Relaxed crystal structures

Ag2InGaTe4 (I-42m), relaxed in HSE06+D3:
{"group": "I-42m", "cell": {"a": 6.166, "c": 12.921}, "sites": [["In", "2a", 0, 0, 0], ["Ag", "4d", 0, 0.5, 0.25], ["Ga", "2b", 0, 0, 0.5], ["Te", "8i", 0.2376, 0.2376, 0.377]]}

AgHg2GaSe4 (I-42m), relaxed in HSE06+D3:
{"group": "I-42m", "cell": {"a": 6.015, "c": 11.504}, "sites": [["Ag", "2a", 0, 0, 0], ["Hg", "4d", 0, 0.5, 0.25], ["Ga", "2b", 0, 0, 0.5], ["Se", "8i", 0.2344, 0.2344, 0.384]]}

NaHg2GaTe4 (I-42m), relaxed in HSE06+D3:
{"group": "I-42m", "cell": {"a": 6.662, "c": 11.816}, "sites": [["Na", "2a", 0, 0, 0], ["Hg", "4d", 0, 0.5, 0.25], ["Ga", "2b", 0, 0, 0.5], ["Te", "8i", 0.2289, 0.2289, 0.3788]]}

Cd2AuGaTe4 (I-42m), relaxed in HSE06+D3:
{"group": "I-42m", "cell": {"a": 6.292, "c": 12.506}, "sites": [["Au", "2a", 0, 0, 0], ["Cd", "4d", 0, 0.5, 0.25], ["Ga", "2b", 0, 0, 0.5], ["Te", "8i", 0.2423, 0.2423, 0.3829]]}

LiHg2GaSe4 (I-42m), relaxed in HSE06+D3:
{"group": "I-42m", "cell": {"a": 5.931, "c": 11.377}, "sites": [["Li", "2a", 0, 0, 0], ["Hg", "4d", 0, 0.5, 0.25], ["Ga", "2b", 0, 0, 0.5], ["Se", "8i", 0.2432, 0.2432, 0.389]]}

LaAg2GaS4 (I-42m), relaxed in HSE06+D3:
{"group": "I-42m", "cell": {"a": 6.835, "c": 7.027}, "sites": [["La", "2a", 0, 0, 0], ["Ag", "4d", 0, 0.5, 0.25], ["Ga", "2b", 0, 0, 0.5], ["S", "8i", 0.194, 0.194, 0.3235]]}

LiHg2GaS4 (I-42m), relaxed in HSE06+D3:
{"group": "I-42m", "cell": {"a": 5.673, "c": 10.879}, "sites": [["Li", "2a", 0, 0, 0], ["Hg", "4d", 0, 0.5, 0.25], ["Ga", "2b", 0, 0, 0.5], ["S", "8i", 0.2408, 0.2408, 0.39]]}

AgHg2GaTe4 (I-4), relaxed in HSE06+D3:
{"group": "I-4", "cell": {"a": 6.295, "c": 12.628}, "sites": [["Hg", "2a", 0, 0, 0], ["Hg", "2c", 0, 0.5, 0.25], ["Ag", "2b", 0, 0, 0.5], ["Ga", "2d", 0, 0.5, 0.75], ["Te", "8g", 0.2403, 0.2674, 0.8718]]}
